Relaxed structures from a DFT study of the reaction PCl2* → PCl* + Cl* (decomposition of an adsorbed fragment; the group's Cl moves to a surface Si atom that is two bonds from its site, and its P atom bonds to a surface Si atom that is two bonds from its site) at the two atoms of one dimer (Si-PCl2 and Si-Cl) on otherwise clean Si(001)-2×1

They can include metastable forms and reference structures, such as a clean host or a free molecule. Learned potentials proposed many of the starting structures, and made any amorphous part.

A slab (Cl3H32PSi112), relaxed in r2SCAN+rVV10 with the first 64 atoms held:
148
Lattice="15.3748 0 0 0 15.3748 0 0 0 25" pbc="T T F"
H 1.922 0.789 6
H 5.766 0.789 6
H 9.609 0.789 6
H 13.453 0.789 6
H 1.922 3.055 6
H 5.766 3.055 6
H 9.609 3.055 6
H 13.453 3.055 6
H 1.922 4.633 6
H 5.766 4.633 6
H 9.609 4.633 6
H 13.453 4.633 6
H 1.922 6.899 6
H 5.766 6.899 6
H 9.609 6.899 6
H 13.453 6.899 6
H 1.922 8.476 6
H 5.766 8.476 6
H 9.609 8.476 6
H 13.453 8.476 6
H 1.922 10.742 6
H 5.766 10.742 6
H 9.609 10.742 6
H 13.453 10.742 6
H 1.922 12.32 6
H 5.766 12.32 6
H 9.609 12.32 6
H 13.453 12.32 6
H 1.922 14.586 6
H 5.766 14.586 6
H 9.609 14.586 6
H 13.453 14.586 6
Si 1.922 1.922 6.968
Si 5.766 1.922 6.968
Si 9.609 1.922 6.968
Si 13.453 1.922 6.968
Si 1.922 5.766 6.968
Si 5.766 5.766 6.968
Si 9.609 5.766 6.968
Si 13.453 5.766 6.968
Si 1.922 9.609 6.968
Si 5.766 9.609 6.968
Si 9.609 9.609 6.968
Si 13.453 9.609 6.968
Si 1.922 13.453 6.968
Si 5.766 13.453 6.968
Si 9.609 13.453 6.968
Si 13.453 13.453 6.968
Si 0 1.922 8.327
Si 3.844 1.922 8.327
Si 7.687 1.922 8.327
Si 11.531 1.922 8.327
Si 0 5.766 8.327
Si 3.844 5.766 8.327
Si 7.687 5.766 8.327
Si 11.531 5.766 8.327
Si 0 9.609 8.327
Si 3.844 9.609 8.327
Si 7.687 9.609 8.327
Si 11.531 9.609 8.327
Si 0 13.453 8.327
Si 3.844 13.453 8.327
Si 7.687 13.453 8.327
Si 11.531 13.453 8.327
Si 3.909 0 9.682
Si 7.674 0.001 9.687
Si 11.597 0.001 9.681
Si 15.359 0 9.688
Si 3.865 3.843 9.686
Si 7.628 3.844 9.687
Si 11.547 3.84 9.681
Si 15.319 3.84 9.675
Si 3.904 7.688 9.685
Si 7.655 7.688 9.678
Si 11.587 7.689 9.679
Si 15.361 7.688 9.684
Si 3.865 11.531 9.688
Si 7.63 11.529 9.691
Si 11.54 11.531 9.688
Si 15.317 11.534 9.677
Si 1.956 0 10.943
Si 9.646 0.003 10.941
Si 1.895 3.844 10.938
Si 9.586 3.841 10.95
Si 1.951 7.688 10.949
Si 9.623 7.692 10.924
Si 1.893 11.531 10.939
Si 9.581 11.52 10.968
Si 5.794 0.003 11.142
Si 13.48 0 11.146
Si 5.74 3.85 11.148
Si 13.431 3.826 11.12
Si 5.785 7.69 11.149
Si 13.477 7.689 11.129
Si 13.427 11.547 11.123
Si 5.741 11.525 11.152
Si 9.577 5.777 12.241
Si 1.922 1.924 12.266
Si 9.612 1.919 12.282
Si 1.917 5.762 12.271
Si 1.914 9.613 12.273
Si 9.563 9.585 12.282
Si 1.922 13.451 12.267
Si 9.616 13.459 12.273
Si 13.474 5.746 12.508
Si 13.466 9.627 12.515
Si 5.763 1.924 12.553
Si 13.453 1.921 12.555
Si 5.766 5.771 12.562
Si 5.766 9.605 12.572
Si 5.761 13.456 12.55
Si 13.451 13.454 12.556
Si 11.437 5.776 13.713
Si 11.436 9.592 13.742
Si 3.735 1.819 13.806
Si 11.43 1.801 13.824
Si 0.108 2.03 13.804
Si 7.788 2.029 13.814
Si 0.094 5.634 13.793
Si 7.815 5.709 13.783
Si 3.732 5.87 13.809
Si 3.728 9.509 13.81
Si 0.09 9.74 13.795
Si 7.794 9.668 13.839
Si 0.107 13.346 13.804
Si 7.793 13.369 13.795
Si 3.735 13.561 13.808
Si 11.425 13.575 13.818
Si 0.994 0 14.534
Si 2.845 3.844 14.546
Si 10.497 3.806 14.537
Si 0.926 7.688 14.496
Si 2.844 11.537 14.547
Si 10.495 11.572 14.544
Si 8.682 0.01 14.553
Si 10.796 7.673 14.943
Si 8.4 7.671 14.96
Si 8.287 3.872 15.233
Si 3.128 7.689 15.216
Si 8.288 11.543 15.229
Si 3.216 0.003 15.263
Si 10.909 0 15.287
Si 0.616 3.838 15.275
Si 0.615 11.537 15.275
Cl 5.829 7.305 16.917
Cl 11.6 7.628 16.861
P 7.904 7.255 17.163
Cl 8.279 9.118 17.983

A slab (Cl3H32PSi112), relaxed in r2SCAN+rVV10 with the first 64 atoms held:
148
Lattice="15.3748 0 0 0 15.3748 0 0 0 25" pbc="T T F"
H 1.922 0.789 6
H 5.766 0.789 6
H 9.609 0.789 6
H 13.453 0.789 6
H 1.922 3.055 6
H 5.766 3.055 6
H 9.609 3.055 6
H 13.453 3.055 6
H 1.922 4.633 6
H 5.766 4.633 6
H 9.609 4.633 6
H 13.453 4.633 6
H 1.922 6.899 6
H 5.766 6.899 6
H 9.609 6.899 6
H 13.453 6.899 6
H 1.922 8.476 6
H 5.766 8.476 6
H 9.609 8.476 6
H 13.453 8.476 6
H 1.922 10.742 6
H 5.766 10.742 6
H 9.609 10.742 6
H 13.453 10.742 6
H 1.922 12.32 6
H 5.766 12.32 6
H 9.609 12.32 6
H 13.453 12.32 6
H 1.922 14.586 6
H 5.766 14.586 6
H 9.609 14.586 6
H 13.453 14.586 6
Si 1.922 1.922 6.968
Si 5.766 1.922 6.968
Si 9.609 1.922 6.968
Si 13.453 1.922 6.968
Si 1.922 5.766 6.968
Si 5.766 5.766 6.968
Si 9.609 5.766 6.968
Si 13.453 5.766 6.968
Si 1.922 9.609 6.968
Si 5.766 9.609 6.968
Si 9.609 9.609 6.968
Si 13.453 9.609 6.968
Si 1.922 13.453 6.968
Si 5.766 13.453 6.968
Si 9.609 13.453 6.968
Si 13.453 13.453 6.968
Si 0 1.922 8.327
Si 3.844 1.922 8.327
Si 7.687 1.922 8.327
Si 11.531 1.922 8.327
Si 0 5.766 8.327
Si 3.844 5.766 8.327
Si 7.687 5.766 8.327
Si 11.531 5.766 8.327
Si 0 9.609 8.327
Si 3.844 9.609 8.327
Si 7.687 9.609 8.327
Si 11.531 9.609 8.327
Si 0 13.453 8.327
Si 3.844 13.453 8.327
Si 7.687 13.453 8.327
Si 11.531 13.453 8.327
Si 3.863 0 9.689
Si 7.624 -0.001 9.685
Si 11.544 -0.002 9.69
Si 15.311 0 9.682
Si 3.904 3.842 9.679
Si 7.672 3.843 9.687
Si 11.589 3.845 9.688
Si 15.355 3.843 9.683
Si 3.858 7.687 9.684
Si 7.63 7.687 9.679
Si 11.56 7.686 9.678
Si 15.313 7.687 9.68
Si 3.903 11.534 9.678
Si 7.673 11.532 9.686
Si 11.592 11.531 9.686
Si 15.357 11.533 9.683
Si 1.891 0 10.942
Si 1.95 3.842 10.938
Si 1.89 7.688 10.942
Si 9.592 7.684 10.925
Si 1.95 11.535 10.938
Si 9.634 3.847 10.956
Si 9.637 11.528 10.952
Si 9.573 15.368 10.951
Si 13.425 0 11.142
Si 5.79 3.836 11.135
Si 13.481 3.843 11.142
Si 5.741 7.687 11.132
Si 13.433 7.687 11.143
Si 5.788 11.543 11.131
Si 13.483 11.532 11.14
Si 5.741 15.373 11.15
Si 1.925 1.923 12.268
Si 9.611 1.918 12.279
Si 1.92 5.762 12.264
Si 9.642 5.779 12.265
Si 1.921 9.615 12.264
Si 9.652 9.594 12.251
Si 9.612 13.447 12.29
Si 1.926 13.453 12.269
Si 5.743 5.761 12.533
Si 13.456 5.762 12.549
Si 5.739 9.617 12.524
Si 13.457 9.613 12.548
Si 13.458 13.453 12.55
Si 5.768 1.923 12.56
Si 13.457 1.921 12.551
Si 5.771 13.45 12.563
Si 7.788 9.602 13.72
Si 0.111 1.815 13.803
Si 7.797 1.805 13.82
Si 3.737 2.032 13.807
Si 11.431 2.02 13.808
Si 3.728 5.657 13.8
Si 11.424 5.698 13.793
Si 7.782 5.789 13.757
Si 0.107 5.872 13.802
Si 0.108 9.503 13.802
Si 3.73 9.721 13.8
Si 11.426 9.686 13.789
Si 3.738 13.343 13.808
Si 11.438 13.342 13.814
Si 0.11 13.557 13.804
Si 7.796 13.559 13.835
Si 2.855 0 14.541
Si 0.995 3.845 14.539
Si 8.731 3.809 14.549
Si 2.85 7.69 14.53
Si 0.997 11.528 14.54
Si 8.733 11.555 14.578
Si 10.552 15.366 14.552
Si 8.485 7.709 14.919
Si 10.891 7.694 14.933
Si 10.944 3.859 15.241
Si 0.632 -0.001 15.26
Si 8.326 0 15.278
Si 3.22 3.847 15.269
Si 0.628 7.688 15.262
Si 3.223 11.528 15.271
Si 10.964 11.512 15.264
Cl 5.656 7.77 16.586
Cl 11.54 7.691 16.91
P 7.686 7.721 17.076
Cl 8.066 9.711 17.501

A slab (Cl3H32PSi112), relaxed in r2SCAN+rVV10 with the first 64 atoms held:
148
Lattice="15.3748 0 0 0 15.3748 0 0 0 25" pbc="T T F"
H 1.922 0.789 6
H 5.766 0.789 6
H 9.609 0.789 6
H 13.453 0.789 6
H 1.922 3.055 6
H 5.766 3.055 6
H 9.609 3.055 6
H 13.453 3.055 6
H 1.922 4.633 6
H 5.766 4.633 6
H 9.609 4.633 6
H 13.453 4.633 6
H 1.922 6.899 6
H 5.766 6.899 6
H 9.609 6.899 6
H 13.453 6.899 6
H 1.922 8.476 6
H 5.766 8.476 6
H 9.609 8.476 6
H 13.453 8.476 6
H 1.922 10.742 6
H 5.766 10.742 6
H 9.609 10.742 6
H 13.453 10.742 6
H 1.922 12.32 6
H 5.766 12.32 6
H 9.609 12.32 6
H 13.453 12.32 6
H 1.922 14.586 6
H 5.766 14.586 6
H 9.609 14.586 6
H 13.453 14.586 6
Si 1.922 1.922 6.968
Si 5.766 1.922 6.968
Si 9.609 1.922 6.968
Si 13.453 1.922 6.968
Si 1.922 5.766 6.968
Si 5.766 5.766 6.968
Si 9.609 5.766 6.968
Si 13.453 5.766 6.968
Si 1.922 9.609 6.968
Si 5.766 9.609 6.968
Si 9.609 9.609 6.968
Si 13.453 9.609 6.968
Si 1.922 13.453 6.968
Si 5.766 13.453 6.968
Si 9.609 13.453 6.968
Si 13.453 13.453 6.968
Si 0 1.922 8.327
Si 3.844 1.922 8.327
Si 7.687 1.922 8.327
Si 11.531 1.922 8.327
Si 0 5.766 8.327
Si 3.844 5.766 8.327
Si 7.687 5.766 8.327
Si 11.531 5.766 8.327
Si 0 9.609 8.327
Si 3.844 9.609 8.327
Si 7.687 9.609 8.327
Si 11.531 9.609 8.327
Si 0 13.453 8.327
Si 3.844 13.453 8.327
Si 7.687 13.453 8.327
Si 11.531 13.453 8.327
Si 15.316 0 9.679
Si 3.899 3.848 9.688
Si 7.649 3.849 9.691
Si 15.341 3.842 9.692
Si 11.545 3.853 9.714
Si 3.869 7.677 9.679
Si 7.645 7.683 9.682
Si 11.59 7.674 9.655
Si 15.341 7.684 9.667
Si 3.883 11.54 9.664
Si 7.654 11.532 9.667
Si 11.597 11.547 9.671
Si 15.353 11.537 9.684
Si 3.878 15.371 9.703
Si 7.647 15.371 9.707
Si 11.539 15.365 9.702
Si 1.894 0.002 10.941
Si 1.94 3.845 10.943
Si 1.908 7.687 10.941
Si 9.636 7.653 10.895
Si 1.944 11.536 10.941
Si 9.627 11.567 10.896
Si 9.575 3.873 11.006
Si 9.588 15.345 11.011
Si 5.746 7.658 11.129
Si 13.464 7.68 11.105
Si 5.761 11.549 11.099
Si 13.476 11.548 11.138
Si 13.433 15.373 11.137
Si 13.451 3.838 11.152
Si 5.78 3.856 11.16
Si 5.767 15.366 11.181
Si 9.72 9.609 12.099
Si 1.914 1.923 12.269
Si 9.585 1.924 12.306
Si 1.92 5.768 12.271
Si 9.54 5.823 12.342
Si 1.942 9.612 12.262
Si 1.906 13.457 12.271
Si 5.722 9.615 12.448
Si 9.573 13.396 12.351
Si 13.472 5.777 12.533
Si 13.515 9.599 12.494
Si 5.76 1.934 12.571
Si 13.441 1.91 12.561
Si 5.78 5.772 12.604
Si 5.76 13.418 12.584
Si 13.433 13.464 12.562
Si 7.849 9.597 13.422
Si 11.481 9.609 13.672
Si 0.099 1.813 13.806
Si 11.414 1.814 13.828
Si 3.724 2.034 13.81
Si 7.778 2.023 13.843
Si 3.73 5.656 13.809
Si 11.436 5.818 13.766
Si 0.109 5.887 13.81
Si 0.128 9.498 13.786
Si 3.754 9.719 13.797
Si 3.718 13.337 13.807
Si 11.395 13.492 13.821
Si 0.088 13.572 13.806
Si 7.746 13.293 13.94
Si 7.78 5.798 13.954
Si 2.849 -0.001 14.542
Si 0.974 3.847 14.54
Si 2.863 7.693 14.535
Si 0.972 11.539 14.521
Si 10.509 3.835 14.564
Si 8.662 15.356 14.598
Si 10.797 7.755 14.934
Si 10.858 11.484 14.933
Si 8.406 7.941 14.953
Si 8.467 11.21 14.971
Si 10.881 15.345 15.221
Si 0.626 0.003 15.267
Si 3.196 3.846 15.268
Si 8.309 3.868 15.256
Si 0.638 7.701 15.269
Si 3.188 11.524 15.253
Cl 5.913 9.596 16.58
P 8.006 9.57 16.691
Cl 11.553 7.736 16.867
Cl 11.616 11.446 16.867

A slab (Cl3H32PSi112), relaxed in r2SCAN+rVV10 with the first 64 atoms held:
148
Lattice="15.3748 0 0 0 15.3748 0 0 0 25" pbc="T T F"
H 1.922 0.789 6
H 5.766 0.789 6
H 9.609 0.789 6
H 13.453 0.789 6
H 1.922 3.055 6
H 5.766 3.055 6
H 9.609 3.055 6
H 13.453 3.055 6
H 1.922 4.633 6
H 5.766 4.633 6
H 9.609 4.633 6
H 13.453 4.633 6
H 1.922 6.899 6
H 5.766 6.899 6
H 9.609 6.899 6
H 13.453 6.899 6
H 1.922 8.476 6
H 5.766 8.476 6
H 9.609 8.476 6
H 13.453 8.476 6
H 1.922 10.742 6
H 5.766 10.742 6
H 9.609 10.742 6
H 13.453 10.742 6
H 1.922 12.32 6
H 5.766 12.32 6
H 9.609 12.32 6
H 13.453 12.32 6
H 1.922 14.586 6
H 5.766 14.586 6
H 9.609 14.586 6
H 13.453 14.586 6
Si 1.922 1.922 6.968
Si 5.766 1.922 6.968
Si 9.609 1.922 6.968
Si 13.453 1.922 6.968
Si 1.922 5.766 6.968
Si 5.766 5.766 6.968
Si 9.609 5.766 6.968
Si 13.453 5.766 6.968
Si 1.922 9.609 6.968
Si 5.766 9.609 6.968
Si 9.609 9.609 6.968
Si 13.453 9.609 6.968
Si 1.922 13.453 6.968
Si 5.766 13.453 6.968
Si 9.609 13.453 6.968
Si 13.453 13.453 6.968
Si 0 1.922 8.327
Si 3.844 1.922 8.327
Si 7.687 1.922 8.327
Si 11.531 1.922 8.327
Si 0 5.766 8.327
Si 3.844 5.766 8.327
Si 7.687 5.766 8.327
Si 11.531 5.766 8.327
Si 0 9.609 8.327
Si 3.844 9.609 8.327
Si 7.687 9.609 8.327
Si 11.531 9.609 8.327
Si 0 13.453 8.327
Si 3.844 13.453 8.327
Si 7.687 13.453 8.327
Si 11.531 13.453 8.327
Si 3.88 0.004 9.698
Si 7.661 0.013 9.72
Si 11.537 0.011 9.711
Si 3.883 3.834 9.662
Si 7.651 3.839 9.666
Si 11.597 3.826 9.668
Si 15.36 3.836 9.676
Si 3.857 7.697 9.674
Si 7.632 7.692 9.674
Si 11.577 7.703 9.662
Si 15.332 7.694 9.668
Si 3.902 11.526 9.687
Si 7.662 11.526 9.693
Si 11.558 11.522 9.713
Si 15.343 11.53 9.693
Si 15.317 15.372 9.682
Si 1.945 3.839 10.939
Si 9.627 3.811 10.893
Si 1.899 7.692 10.941
Si 9.613 7.763 10.893
Si 1.946 11.528 10.942
Si 1.899 15.366 10.939
Si 9.592 11.507 11.001
Si 9.602 0.033 11.051
Si 5.759 3.826 11.1
Si 13.484 3.823 11.123
Si 5.733 7.72 11.115
Si 13.455 7.714 11.109
Si 13.432 15.348 11.145
Si 5.767 0.005 11.174
Si 5.788 11.517 11.153
Si 13.462 11.524 11.157
Si 9.675 5.785 12.057
Si 1.917 1.916 12.261
Si 1.936 5.764 12.258
Si 1.918 9.609 12.276
Si 1.921 13.448 12.273
Si 9.631 13.44 12.322
Si 9.562 2.018 12.405
Si 5.703 5.766 12.437
Si 9.582 9.575 12.36
Si 13.484 1.904 12.54
Si 13.534 5.772 12.462
Si 5.746 1.951 12.58
Si 5.779 9.599 12.592
Si 13.432 9.599 12.565
Si 5.762 13.439 12.56
Si 13.428 13.439 12.579
Si 7.824 5.79 13.413
Si 11.484 5.808 13.592
Si 0.117 1.791 13.809
Si 3.712 2.034 13.809
Si 3.745 5.662 13.793
Si 0.125 5.877 13.788
Si 0.096 9.491 13.804
Si 3.736 9.721 13.81
Si 11.405 9.679 13.829
Si 3.735 13.334 13.813
Si 7.791 13.368 13.805
Si 0.101 13.545 13.8
Si 11.5 1.836 13.869
Si 7.78 9.542 13.926
Si 11.406 13.305 13.852
Si 7.709 2.072 13.966
Si 0.977 3.836 14.518
Si 2.859 7.69 14.534
Si 0.985 11.517 14.542
Si 2.855 15.364 14.543
Si 8.604 0.018 14.624
Si 10.699 3.874 14.569
Si 8.44 7.431 14.932
Si 10.832 7.643 14.898
Si 8.384 4.164 14.979
Si 10.843 15.296 15.014
Si 8.551 11.484 15.069
Si 3.192 3.854 15.252
Si 0.633 7.68 15.264
Si 3.208 11.525 15.277
Si 10.956 11.481 15.313
Si 0.631 15.352 15.267
Cl 5.942 5.814 16.592
P 8.034 5.848 16.688
Cl 11.573 7.444 16.835
Cl 7.605 11.57 16.93

A slab (Cl3H32PSi112), relaxed in r2SCAN+rVV10 with the first 64 atoms held:
148
Lattice="15.3748 0 0 0 15.3748 0 0 0 25" pbc="T T F"
H 1.922 0.789 6
H 5.766 0.789 6
H 9.609 0.789 6
H 13.453 0.789 6
H 1.922 3.055 6
H 5.766 3.055 6
H 9.609 3.055 6
H 13.453 3.055 6
H 1.922 4.633 6
H 5.766 4.633 6
H 9.609 4.633 6
H 13.453 4.633 6
H 1.922 6.899 6
H 5.766 6.899 6
H 9.609 6.899 6
H 13.453 6.899 6
H 1.922 8.476 6
H 5.766 8.476 6
H 9.609 8.476 6
H 13.453 8.476 6
H 1.922 10.742 6
H 5.766 10.742 6
H 9.609 10.742 6
H 13.453 10.742 6
H 1.922 12.32 6
H 5.766 12.32 6
H 9.609 12.32 6
H 13.453 12.32 6
H 1.922 14.586 6
H 5.766 14.586 6
H 9.609 14.586 6
H 13.453 14.586 6
Si 1.922 1.922 6.968
Si 5.766 1.922 6.968
Si 9.609 1.922 6.968
Si 13.453 1.922 6.968
Si 1.922 5.766 6.968
Si 5.766 5.766 6.968
Si 9.609 5.766 6.968
Si 13.453 5.766 6.968
Si 1.922 9.609 6.968
Si 5.766 9.609 6.968
Si 9.609 9.609 6.968
Si 13.453 9.609 6.968
Si 1.922 13.453 6.968
Si 5.766 13.453 6.968
Si 9.609 13.453 6.968
Si 13.453 13.453 6.968
Si 0 1.922 8.327
Si 3.844 1.922 8.327
Si 7.687 1.922 8.327
Si 11.531 1.922 8.327
Si 0 5.766 8.327
Si 3.844 5.766 8.327
Si 7.687 5.766 8.327
Si 11.531 5.766 8.327
Si 0 9.609 8.327
Si 3.844 9.609 8.327
Si 7.687 9.609 8.327
Si 11.531 9.609 8.327
Si 0 13.453 8.327
Si 3.844 13.453 8.327
Si 7.687 13.453 8.327
Si 11.531 13.453 8.327
Si 3.884 0.001 9.701
Si 7.662 0.014 9.724
Si 11.543 0.011 9.707
Si 3.88 3.834 9.661
Si 7.647 3.838 9.663
Si 11.6 3.827 9.666
Si 15.358 3.835 9.677
Si 3.863 7.698 9.677
Si 7.634 7.694 9.677
Si 11.582 7.702 9.656
Si 15.338 7.692 9.664
Si 3.899 11.526 9.689
Si 7.651 11.527 9.694
Si 11.543 11.526 9.72
Si 15.338 11.53 9.695
Si 15.323 15.373 9.677
Si 1.943 3.838 10.94
Si 9.626 3.821 10.883
Si 1.902 7.691 10.94
Si 9.621 7.778 10.887
Si 1.94 11.528 10.944
Si 1.901 15.365 10.939
Si 9.61 0.038 11.047
Si 9.573 11.526 11.014
Si 5.755 3.82 11.096
Si 13.482 3.816 11.126
Si 5.736 7.724 11.124
Si 13.462 7.706 11.098
Si 13.441 15.349 11.134
Si 5.779 11.515 11.16
Si 13.451 11.525 11.157
Si 5.769 15.367 11.183
Si 9.668 5.797 12.044
Si 1.915 1.914 12.262
Si 1.933 5.763 12.258
Si 1.915 9.607 12.276
Si 1.913 13.448 12.275
Si 9.586 13.465 12.343
Si 9.567 2.037 12.396
Si 5.698 5.76 12.432
Si 9.546 9.583 12.36
Si 13.476 1.892 12.541
Si 13.533 5.77 12.458
Si 5.743 1.943 12.573
Si 5.79 9.601 12.606
Si 13.446 9.59 12.551
Si 5.77 13.429 12.581
Si 13.43 13.445 12.573
Si 7.818 5.78 13.405
Si 11.476 5.781 13.574
Si 0.111 1.785 13.808
Si 3.712 2.028 13.808
Si 3.742 5.659 13.792
Si 0.122 5.874 13.787
Si 0.097 9.485 13.809
Si 11.408 9.586 13.791
Si 3.735 9.72 13.808
Si 3.729 13.33 13.811
Si 11.394 13.423 13.823
Si 0.094 13.546 13.805
Si 11.493 1.76 13.873
Si 7.714 2.03 13.937
Si 7.767 13.275 13.886
Si 7.785 9.614 13.955
Si 0.971 3.831 14.514
Si 10.699 3.818 14.51
Si 2.858 7.688 14.532
Si 0.973 11.516 14.547
Si 2.851 15.36 14.544
Si 8.611 15.329 14.602
Si 8.393 4.127 14.944
Si 8.399 7.437 14.924
Si 10.791 7.592 14.899
Si 10.726 11.488 15.026
Si 3.185 3.85 15.247
Si 10.856 15.298 15.172
Si 0.632 7.673 15.268
Si 3.197 11.522 15.273
Si 0.627 15.353 15.271
Si 8.313 11.475 15.358
Cl 5.948 5.736 16.586
P 8.041 5.802 16.664
Cl 11.556 7.418 16.825
Cl 11.714 11.493 16.866

A slab (Cl3H32PSi112), relaxed in r2SCAN+rVV10 with the first 64 atoms held:
148
Lattice="15.3748 0 0 0 15.3748 0 0 0 25" pbc="T T F"
H 1.922 0.789 6
H 5.766 0.789 6
H 9.609 0.789 6
H 13.453 0.789 6
H 1.922 3.055 6
H 5.766 3.055 6
H 9.609 3.055 6
H 13.453 3.055 6
H 1.922 4.633 6
H 5.766 4.633 6
H 9.609 4.633 6
H 13.453 4.633 6
H 1.922 6.899 6
H 5.766 6.899 6
H 9.609 6.899 6
H 13.453 6.899 6
H 1.922 8.476 6
H 5.766 8.476 6
H 9.609 8.476 6
H 13.453 8.476 6
H 1.922 10.742 6
H 5.766 10.742 6
H 9.609 10.742 6
H 13.453 10.742 6
H 1.922 12.32 6
H 5.766 12.32 6
H 9.609 12.32 6
H 13.453 12.32 6
H 1.922 14.586 6
H 5.766 14.586 6
H 9.609 14.586 6
H 13.453 14.586 6
Si 1.922 1.922 6.968
Si 5.766 1.922 6.968
Si 9.609 1.922 6.968
Si 13.453 1.922 6.968
Si 1.922 5.766 6.968
Si 5.766 5.766 6.968
Si 9.609 5.766 6.968
Si 13.453 5.766 6.968
Si 1.922 9.609 6.968
Si 5.766 9.609 6.968
Si 9.609 9.609 6.968
Si 13.453 9.609 6.968
Si 1.922 13.453 6.968
Si 5.766 13.453 6.968
Si 9.609 13.453 6.968
Si 13.453 13.453 6.968
Si 0 1.922 8.327
Si 3.844 1.922 8.327
Si 7.687 1.922 8.327
Si 11.531 1.922 8.327
Si 0 5.766 8.327
Si 3.844 5.766 8.327
Si 7.687 5.766 8.327
Si 11.531 5.766 8.327
Si 0 9.609 8.327
Si 3.844 9.609 8.327
Si 7.687 9.609 8.327
Si 11.531 9.609 8.327
Si 0 13.453 8.327
Si 3.844 13.453 8.327
Si 7.687 13.453 8.327
Si 11.531 13.453 8.327
Si 3.878 0.002 9.696
Si 7.646 0.011 9.711
Si 11.523 0.011 9.714
Si 3.892 3.833 9.664
Si 7.658 3.837 9.669
Si 11.605 3.829 9.662
Si 15.368 3.837 9.674
Si 3.856 7.697 9.671
Si 7.631 7.691 9.673
Si 11.575 7.703 9.662
Si 15.33 7.694 9.669
Si 3.91 11.528 9.691
Si 7.671 11.53 9.702
Si 11.56 11.522 9.712
Si 15.348 11.53 9.694
Si 15.316 15.371 9.679
Si 1.952 3.838 10.94
Si 9.642 3.81 10.891
Si 1.898 7.692 10.939
Si 9.612 7.764 10.896
Si 1.95 11.529 10.944
Si 1.897 15.366 10.936
Si 9.576 0.031 11.047
Si 9.606 11.522 11.015
Si 5.767 3.813 11.107
Si 13.491 3.828 11.113
Si 5.729 7.719 11.11
Si 13.453 7.714 11.111
Si 13.426 15.348 11.134
Si 5.757 0 11.176
Si 5.795 11.525 11.165
Si 13.464 11.523 11.155
Si 9.678 5.782 12.062
Si 1.92 1.913 12.26
Si 1.936 5.764 12.257
Si 1.916 9.608 12.276
Si 1.919 13.451 12.274
Si 9.539 2.019 12.395
Si 5.701 5.763 12.428
Si 9.577 9.579 12.358
Si 9.585 13.454 12.351
Si 13.497 1.904 12.518
Si 13.534 5.771 12.463
Si 5.764 1.936 12.59
Si 5.775 9.595 12.586
Si 13.431 9.601 12.568
Si 5.777 13.446 12.583
Si 13.434 13.443 12.571
Si 7.818 5.775 13.408
Si 11.489 5.807 13.606
Si 0.117 1.789 13.806
Si 11.511 1.864 13.83
Si 3.72 2.024 13.804
Si 3.747 5.661 13.791
Si 0.127 5.877 13.787
Si 0.095 9.491 13.807
Si 3.734 9.719 13.809
Si 11.398 9.666 13.828
Si 3.736 13.339 13.812
Si 0.1 13.548 13.803
Si 7.771 9.541 13.918
Si 11.421 13.278 13.859
Si 7.793 13.466 13.856
Si 7.738 1.938 13.964
Si 0.978 3.834 14.512
Si 10.631 3.868 14.511
Si 2.858 7.688 14.533
Si 0.983 11.518 14.541
Si 2.846 15.365 14.546
Si 10.488 15.289 14.587
Si 8.318 4.102 14.949
Si 8.425 7.422 14.925
Si 10.816 7.639 14.906
Si 8.47 11.511 15.047
Si 3.192 3.848 15.24
Si 8.274 15.369 15.209
Si 0.632 7.678 15.265
Si 3.205 11.527 15.27
Si 10.887 11.472 15.293
Si 0.62 15.355 15.274
Cl 5.93 5.803 16.596
P 8.024 5.811 16.662
Cl 11.553 7.448 16.845
Cl 7.57 11.531 16.93
